Relaxed structures: Im-3m Li(100) on Pnma Pt2Ge3(201)

6 cells of Li(100) on 1 of Pt2Ge3(201), with [001] along [010]; the film is strained by −1.1% and −1.4% in the plane and +2.5% along its normal. The learned potential PET-MAD placed the film on the substrate, for up to three pairs of terminations. DFT then relaxed up to 6 Å on each side of the interface, with the rest of the substrate held and the rest of the film rigid, and the same atoms of each slab alone.

The interface (36 Ge, 42 Li and 24 Pt atoms), relaxed in r2SCAN+rVV10:
102
Lattice="3.4341 0 0 0 20.543 0 0 0 38.4" pbc="T T F"
Ge 0.584 0.459 6.527
Ge 2.575 6.304 7.327
Ge 2.576 9.761 7.365
Pt 0.877 18.787 7.481
Ge 0.855 2.584 7.687
Pt 0.857 8.053 7.927
Ge 0.872 12.998 8.013
Pt 2.587 14.679 8.332
Ge 0.874 16.532 8.376
Pt 2.573 4.119 8.616
Pt 0.858 10.785 9.046
Ge 2.585 18.913 9.239
Pt 0.832 0.324 9.503
Ge 2.555 1.974 9.931
Pt 2.573 6.812 9.915
Ge 0.855 4.949 10.316
Ge 0.856 8.609 10.398
Pt 2.58 16.732 10.434
Ge 2.576 11.569 10.691
Ge 2.577 14.084 10.713
Ge 0.859 20.193 11.934
Ge 0.859 17.687 12.004
Pt 0.859 15.071 12.234
Ge 2.576 2.615 12.259
Ge 2.576 6.314 12.334
Pt 0.859 4.395 12.768
Ge 0.859 9.238 12.836
Pt 2.576 11.014 13.148
Ge 0.859 12.867 13.409
Pt 2.576 0.431 13.56
Pt 0.859 7.065 14.048
Ge 2.576 15.172 14.199
Pt 0.859 17.024 14.459
Pt 2.576 3.101 14.84
Ge 2.576 18.801 14.771
Ge 0.859 1.182 15.274
Ge 0.859 4.88 15.349
Pt 2.576 12.968 15.373
Ge 2.576 10.347 15.595
Ge 2.576 7.843 15.671
Ge 0.859 16.453 16.85
Ge 0.859 13.943 16.933
Pt 0.859 11.343 17.159
Ge 2.575 19.429 17.19
Ge 2.576 2.552 17.296
Pt 0.859 0.63 17.719
Ge 0.859 5.476 17.775
Pt 2.576 7.248 18.07
Ge 0.859 9.133 18.326
Pt 2.576 17.247 18.428
Pt 0.859 3.304 19.021
Ge 2.576 11.551 19.116
Pt 0.858 13.358 19.459
Ge 2.575 15.104 19.615
Pt 2.576 19.708 19.846
Pt 2.576 9.317 20.195
Ge 0.859 0.963 20.252
Ge 0.859 17.801 20.255
Ge 2.576 4.227 20.571
Ge 2.577 6.793 20.564
Li 0.858 11.07 21.007
Li 2.575 13.164 21.564
Li 0.858 15.277 21.613
Li 0.859 2.84 21.808
Li 0.86 8.331 21.819
Li 0.859 19.582 21.938
Li 0.86 5.518 22.072
Li 2.576 17.459 22.284
Li 2.576 0.849 22.376
Li 2.576 10.251 22.967
Li 2.577 7.195 23.549
Li 2.577 3.95 23.635
Li 0.861 12.56 24.384
Li 0.858 15.835 24.596
Li 0.86 1.849 24.783
Li 0.864 19.209 24.784
Li 0.86 9.048 25.093
Li 0.861 5.605 25.211
Li 2.578 0.432 26.735
Li 2.578 3.856 26.735
Li 2.578 7.28 26.735
Li 2.578 10.704 26.735
Li 2.578 14.128 26.735
Li 2.578 17.552 26.735
Li 0.861 2.149 28.46
Li 0.861 5.573 28.46
Li 0.861 8.996 28.46
Li 0.861 12.42 28.46
Li 0.861 15.844 28.46
Li 0.861 19.268 28.46
Li 2.579 0.444 30.192
Li 2.579 3.868 30.192
Li 2.579 7.291 30.192
Li 2.579 10.715 30.192
Li 2.579 14.139 30.192
Li 2.579 17.563 30.192
Li 0.861 2.158 32.083
Li 0.861 5.582 32.083
Li 0.861 9.006 32.083
Li 0.861 12.43 32.083
Li 0.861 15.853 32.083
Li 0.861 19.277 32.083

The slab of Pnma Pt2Ge3(201) alone (36 Ge and 24 Pt atoms), relaxed in r2SCAN+rVV10:
60
Lattice="3.4341 0 0 0 20.543 0 0 0 28" pbc="T T F"
Ge 0.584 0.459 6.954
Ge 2.575 6.304 7.753
Ge 2.576 9.761 7.791
Pt 0.877 18.787 7.908
Ge 0.855 2.584 8.114
Pt 0.857 8.053 8.354
Ge 0.872 12.998 8.439
Pt 2.587 14.679 8.758
Ge 0.874 16.532 8.803
Pt 2.573 4.119 9.042
Pt 0.858 10.785 9.472
Ge 2.585 18.913 9.665
Pt 0.832 0.324 9.93
Pt 2.573 6.812 10.342
Ge 2.555 1.974 10.357
Ge 0.855 4.949 10.742
Ge 0.856 8.609 10.824
Pt 2.58 16.732 10.86
Ge 2.576 11.569 11.118
Ge 2.577 14.084 11.139
Ge 0.859 17.687 12.431
Ge 0.859 20.193 12.361
Ge 2.576 2.615 12.685
Pt 0.859 15.071 12.661
Ge 2.576 6.314 12.761
Pt 0.859 4.395 13.195
Ge 0.859 9.238 13.263
Pt 2.576 11.014 13.575
Ge 0.859 12.867 13.835
Pt 2.576 0.431 13.987
Pt 0.859 7.065 14.474
Ge 2.576 15.172 14.625
Pt 0.859 17.024 14.886
Ge 2.576 18.801 15.198
Pt 2.576 3.101 15.266
Ge 0.859 1.182 15.7
Ge 0.859 4.88 15.776
Pt 2.576 12.968 15.8
Ge 2.576 7.852 16.118
Ge 2.578 10.366 16.056
Ge 0.859 13.949 17.344
Ge 0.859 16.495 17.349
Pt 0.86 11.324 17.634
Ge 2.573 2.545 17.736
Ge 2.573 19.404 17.653
Pt 0.856 0.683 18.111
Ge 0.851 5.448 18.118
Pt 2.567 7.124 18.532
Ge 0.867 9.137 18.749
Pt 2.576 17.248 19.024
Pt 0.856 3.358 19.444
Pt 0.862 13.346 19.741
Ge 2.58 11.474 19.771
Ge 2.578 15.039 20.001
Pt 2.576 19.964 20.1
Ge 2.564 5.042 20.442
Pt 2.591 9.134 20.589
Ge 0.859 1.157 20.686
Ge 0.859 18.274 20.725
Ge 0.879 7.323 21.084

The strained slab of Im-3m Li(100) alone (42 Li atoms), relaxed in r2SCAN+rVV10:
42
Lattice="3.4341 0 0 0 20.543 0 0 0 24" pbc="T T F"
Li 0.861 2.139 6.652
Li 0.861 5.563 6.652
Li 0.861 8.987 6.652
Li 0.861 12.411 6.652
Li 0.861 15.835 6.652
Li 0.861 19.259 6.652
Li 2.578 0.425 8.543
Li 2.578 3.849 8.543
Li 2.578 7.273 8.543
Li 2.578 10.697 8.543
Li 2.578 14.12 8.543
Li 2.578 17.544 8.543
Li 0.861 2.131 10.275
Li 0.861 5.554 10.275
Li 0.861 8.978 10.275
Li 0.861 12.402 10.275
Li 0.861 15.826 10.275
Li 0.861 19.25 10.275
Li 2.578 0.414 12
Li 2.578 3.838 12
Li 2.578 7.262 12
Li 2.578 10.686 12
Li 2.578 14.11 12
Li 2.578 17.534 12
Li 0.861 2.131 13.726
Li 0.861 5.554 13.726
Li 0.861 8.978 13.726
Li 0.861 12.402 13.726
Li 0.861 15.826 13.726
Li 0.861 19.25 13.726
Li 2.579 0.426 15.458
Li 2.579 3.849 15.458
Li 2.579 7.273 15.458
Li 2.579 10.697 15.458
Li 2.579 14.121 15.458
Li 2.579 17.545 15.458
Li 0.861 2.14 17.348
Li 0.861 5.564 17.348
Li 0.861 8.988 17.348
Li 0.861 12.412 17.348
Li 0.861 15.835 17.348
Li 0.861 19.259 17.348

The interface (36 Ge, 42 Li and 24 Pt atoms), relaxed in r2SCAN+rVV10:
102
Lattice="3.4341 0 0 0 20.543 0 0 0 40.32" pbc="T T F"
Ge 2.575 16.935 7.392
Ge 2.571 6.258 8.364
Ge 2.575 9.742 8.365
Pt 0.859 18.53 8.41
Ge 0.856 2.341 8.736
Pt 0.856 8.04 8.933
Ge 0.864 13.005 8.961
Pt 2.579 14.739 9.094
Pt 2.574 4.056 9.62
Ge 0.862 16.443 9.672
Pt 0.857 10.808 10.042
Ge 2.577 18.954 10.237
Pt 0.859 0.257 10.45
Ge 2.577 1.934 10.948
Pt 2.575 6.808 10.927
Ge 0.859 4.913 11.29
Ge 0.859 8.616 11.394
Pt 2.577 16.751 11.505
Ge 2.576 14.094 11.631
Ge 2.575 11.576 11.689
Ge 0.859 20.193 12.938
Ge 0.859 17.687 13.007
Pt 0.859 15.071 13.238
Ge 2.576 2.615 13.262
Ge 2.576 6.314 13.337
Pt 0.859 4.395 13.771
Ge 0.859 9.238 13.839
Pt 2.576 11.014 14.152
Ge 0.859 12.867 14.412
Pt 2.576 0.431 14.563
Pt 0.859 7.065 15.051
Ge 2.576 15.172 15.202
Pt 0.859 17.024 15.463
Pt 2.576 3.101 15.843
Ge 2.576 18.801 15.775
Ge 0.859 1.182 16.277
Ge 0.859 4.88 16.352
Pt 2.576 12.968 16.377
Ge 2.576 10.311 16.541
Ge 2.576 7.832 16.711
Ge 0.859 13.953 17.972
Ge 0.859 16.481 17.958
Pt 0.859 11.293 18.079
Ge 2.575 19.383 18.17
Ge 2.575 2.541 18.318
Pt 0.858 0.67 18.68
Ge 0.859 5.491 18.696
Pt 2.576 7.2 19.164
Ge 0.859 9.104 19.331
Pt 2.575 17.239 19.61
Ge 2.576 11.472 19.948
Pt 0.858 3.388 20.019
Pt 0.859 13.255 20.431
Pt 2.575 19.947 20.6
Ge 2.576 15.036 20.788
Ge 2.575 5.083 21.005
Li 0.859 7.17 21.161
Ge 0.858 1.099 21.332
Pt 2.577 9.306 21.27
Ge 0.858 18.314 21.356
Li 2.575 2.838 22.172
Ge 0.861 10.837 22.316
Li 2.576 12.875 22.422
Li 2.575 16.984 22.545
Li 0.858 14.906 23.14
Li 2.575 20.341 23.063
Li 0.857 5.019 23.274
Li 0.862 8.22 23.417
Li 2.579 10.017 23.925
Li 0.857 1.729 24.289
Li 0.857 18.505 24.289
Li 0.859 12.024 24.686
Li 2.573 3.663 25.744
Li 2.575 6.889 25.665
Li 2.576 13.965 25.814
Li 2.573 16.854 25.853
Li 2.573 20.447 26.016
Li 2.571 10.181 26.428
Li 0.855 1.711 27.805
Li 0.855 5.135 27.805
Li 0.855 8.559 27.805
Li 0.855 11.982 27.805
Li 0.855 15.406 27.805
Li 0.855 18.83 27.805
Li 2.572 0.003 29.531
Li 2.572 3.427 29.531
Li 2.572 6.851 29.531
Li 2.572 10.275 29.531
Li 2.572 13.699 29.531
Li 2.572 17.123 29.531
Li 0.856 1.722 31.263
Li 0.856 5.146 31.263
Li 0.856 8.57 31.263
Li 0.856 11.994 31.263
Li 0.856 15.418 31.263
Li 0.856 18.841 31.263
Li 2.573 0.013 33.153
Li 2.573 3.437 33.153
Li 2.573 6.861 33.153
Li 2.573 10.284 33.153
Li 2.573 13.708 33.153
Li 2.573 17.132 33.153

The slab of Pnma Pt2Ge3(201) alone (36 Ge and 24 Pt atoms), relaxed in r2SCAN+rVV10:
60
Lattice="3.4341 0 0 0 20.543 0 0 0 28" pbc="T T F"
Ge 2.575 16.935 6.609
Ge 2.571 6.258 7.581
Ge 2.575 9.742 7.582
Pt 0.859 18.53 7.627
Ge 0.856 2.341 7.953
Pt 0.856 8.04 8.15
Ge 0.864 13.005 8.179
Pt 2.579 14.739 8.311
Pt 2.574 4.056 8.837
Ge 0.862 16.443 8.889
Pt 0.857 10.808 9.259
Ge 2.577 18.954 9.454
Pt 0.859 0.257 9.667
Pt 2.575 6.808 10.145
Ge 2.577 1.934 10.166
Ge 0.859 4.913 10.507
Ge 0.859 8.616 10.611
Pt 2.577 16.751 10.722
Ge 2.576 14.094 10.848
Ge 2.575 11.576 10.906
Ge 0.859 17.687 12.225
Ge 0.859 20.193 12.155
Ge 2.576 2.615 12.479
Pt 0.859 15.071 12.455
Ge 2.576 6.314 12.555
Pt 0.859 4.395 12.989
Ge 0.859 9.238 13.057
Pt 2.576 11.014 13.369
Ge 0.859 12.867 13.629
Pt 2.576 0.431 13.781
Pt 0.859 7.065 14.268
Ge 2.576 15.172 14.419
Pt 0.859 17.024 14.68
Ge 2.576 18.801 14.992
Pt 2.576 3.101 15.06
Ge 0.859 1.182 15.494
Ge 0.859 4.88 15.57
Pt 2.576 12.968 15.594
Ge 2.576 10.293 15.754
Ge 2.575 7.822 15.932
Ge 0.859 13.96 17.172
Ge 0.858 16.506 17.152
Pt 0.859 11.279 17.292
Ge 2.575 19.388 17.446
Ge 2.576 2.537 17.536
Pt 0.859 0.67 17.895
Ge 0.859 5.513 17.898
Pt 2.575 7.195 18.382
Ge 0.859 9.057 18.567
Pt 2.575 17.22 18.823
Ge 2.575 11.596 19.096
Pt 0.858 3.4 19.209
Pt 0.859 13.281 19.687
Ge 2.575 15.028 19.824
Pt 2.576 19.967 19.879
Ge 2.575 5.098 20.091
Pt 2.576 9.531 20.377
Ge 0.858 1.181 20.478
Ge 0.859 18.294 20.523
Ge 0.859 11.11 21.364

The interface (36 Ge, 42 Li and 24 Pt atoms), relaxed in r2SCAN+rVV10:
102
Lattice="3.4341 0 0 0 20.543 0 0 0 40.32" pbc="T T F"
Ge 2.553 15.151 7.243
Pt 2.577 20.136 7.402
Ge 2.577 17.656 7.531
Ge 0.858 0.82 8.497
Ge 0.86 3.26 8.773
Ge 2.576 9.892 8.848
Ge 2.573 6.474 8.966
Pt 0.858 18.695 9.07
Pt 0.858 8.177 9.57
Ge 0.86 13.002 9.717
Pt 2.576 14.731 9.775
Ge 0.861 16.526 10.146
Pt 2.577 4.206 10.195
Pt 0.855 10.804 10.716
Ge 2.577 18.911 10.952
Pt 0.858 0.271 11.101
Ge 2.577 2.026 11.457
Pt 2.577 6.84 11.554
Ge 0.862 4.957 11.955
Ge 0.861 8.632 12.031
Pt 2.576 16.691 12.1
Ge 2.574 11.581 12.337
Ge 2.575 14.081 12.305
Ge 0.859 17.687 13.631
Ge 0.859 20.193 13.561
Ge 2.576 2.615 13.885
Pt 0.859 15.071 13.861
Ge 2.576 6.314 13.96
Pt 0.859 4.395 14.395
Ge 0.859 9.238 14.463
Pt 2.576 11.014 14.775
Ge 0.859 12.867 15.035
Pt 2.576 0.431 15.187
Pt 0.859 7.065 15.674
Ge 2.576 15.172 15.825
Pt 0.859 17.024 16.086
Ge 2.576 18.801 16.398
Pt 2.576 3.13 16.48
Ge 0.859 1.221 16.874
Ge 0.859 4.895 17.008
Pt 2.575 12.978 17.003
Ge 2.576 10.358 17.232
Ge 2.575 7.875 17.258
Ge 0.859 13.948 18.564
Ge 0.859 16.471 18.565
Pt 0.859 11.319 18.783
Ge 2.576 19.407 18.753
Ge 2.576 2.6 18.967
Pt 0.859 0.67 19.267
Ge 0.859 5.497 19.43
Pt 2.576 7.284 19.645
Ge 0.859 9.086 19.959
Pt 2.576 17.234 20.197
Pt 0.859 3.328 20.646
Ge 2.576 11.332 20.788
Pt 0.859 13.243 21.024
Pt 2.577 19.928 21.175
Ge 2.576 14.997 21.277
Li 2.576 5.323 21.479
Ge 0.86 1.055 21.893
Li 2.576 8.709 21.887
Ge 0.86 18.293 21.949
Li 2.577 2.797 22.632
Li 0.859 10.723 22.751
Li 2.575 12.863 22.955
Li 2.577 16.901 23.029
Li 0.86 14.803 23.474
Li 2.578 20.056 23.622
Li 0.861 7.478 23.853
Li 0.861 4.538 23.955
Li 0.863 1.427 24.669
Li 0.862 18.139 24.854
Li 2.579 9.629 25.502
Li 2.588 12.938 25.87
Li 2.58 16.033 25.926
Li 2.58 6.165 25.991
Li 2.581 3.036 26.188
Li 2.582 20.013 26.371
Li 0.866 1.064 27.891
Li 0.866 4.488 27.891
Li 0.866 7.912 27.891
Li 0.866 11.335 27.891
Li 0.866 14.759 27.891
Li 0.866 18.183 27.891
Li 2.582 2.78 29.617
Li 2.582 6.204 29.617
Li 2.582 9.628 29.617
Li 2.582 13.052 29.617
Li 2.582 16.476 29.617
Li 2.582 19.899 29.617
Li 0.866 1.075 31.349
Li 0.866 4.499 31.349
Li 0.866 7.923 31.349
Li 0.866 11.347 31.349
Li 0.866 14.771 31.349
Li 0.866 18.195 31.349
Li 2.583 2.79 33.239
Li 2.583 6.213 33.239
Li 2.583 9.637 33.239
Li 2.583 13.061 33.239
Li 2.583 16.485 33.239
Li 2.583 19.909 33.239

The slab of Pnma Pt2Ge3(201) alone (36 Ge and 24 Pt atoms), relaxed in r2SCAN+rVV10:
60
Lattice="3.4341 0 0 0 20.543 0 0 0 28" pbc="T T F"
Ge 2.553 15.151 6.708
Pt 2.577 20.136 6.867
Ge 2.577 17.656 6.996
Ge 0.858 0.82 7.962
Ge 0.86 3.26 8.238
Ge 2.576 9.892 8.313
Ge 2.573 6.474 8.431
Pt 0.858 18.695 8.535
Pt 0.858 8.177 9.036
Ge 0.86 13.002 9.182
Pt 2.576 14.731 9.24
Ge 0.861 16.526 9.611
Pt 2.577 4.206 9.661
Pt 0.855 10.804 10.181
Ge 2.577 18.911 10.418
Pt 0.858 0.271 10.566
Ge 2.577 2.026 10.922
Pt 2.577 6.84 11.019
Ge 0.862 4.957 11.42
Ge 0.861 8.632 11.496
Pt 2.576 16.691 11.565
Ge 2.574 11.581 11.802
Ge 2.575 14.081 11.77
Ge 0.859 20.193 13.026
Ge 0.859 17.687 13.096
Pt 0.859 15.071 13.326
Ge 2.576 2.615 13.35
Ge 2.576 6.314 13.426
Pt 0.859 4.395 13.86
Ge 0.859 9.238 13.928
Pt 2.576 11.014 14.24
Ge 0.859 12.867 14.5
Pt 2.576 0.431 14.652
Pt 0.859 7.065 15.139
Ge 2.576 15.172 15.291
Pt 0.859 17.024 15.551
Pt 2.576 3.116 15.944
Ge 2.576 18.801 15.863
Ge 0.859 1.181 16.34
Ge 0.859 4.892 16.48
Pt 2.575 12.989 16.462
Ge 2.575 7.866 16.723
Ge 2.575 10.351 16.701
Ge 0.858 13.966 18.011
Ge 0.858 16.49 18.022
Pt 0.858 11.341 18.22
Ge 2.575 19.371 18.294
Ge 2.576 2.566 18.376
Pt 0.859 0.616 18.744
Ge 0.86 5.524 18.919
Pt 2.577 7.325 19.094
Ge 0.861 9.158 19.373
Pt 2.574 17.21 19.695
Pt 0.859 3.314 19.921
Ge 2.574 11.284 20.282
Pt 0.857 13.284 20.373
Ge 2.574 14.984 20.655
Pt 2.576 19.954 20.729
Ge 0.858 1.199 21.321
Ge 0.859 18.308 21.385
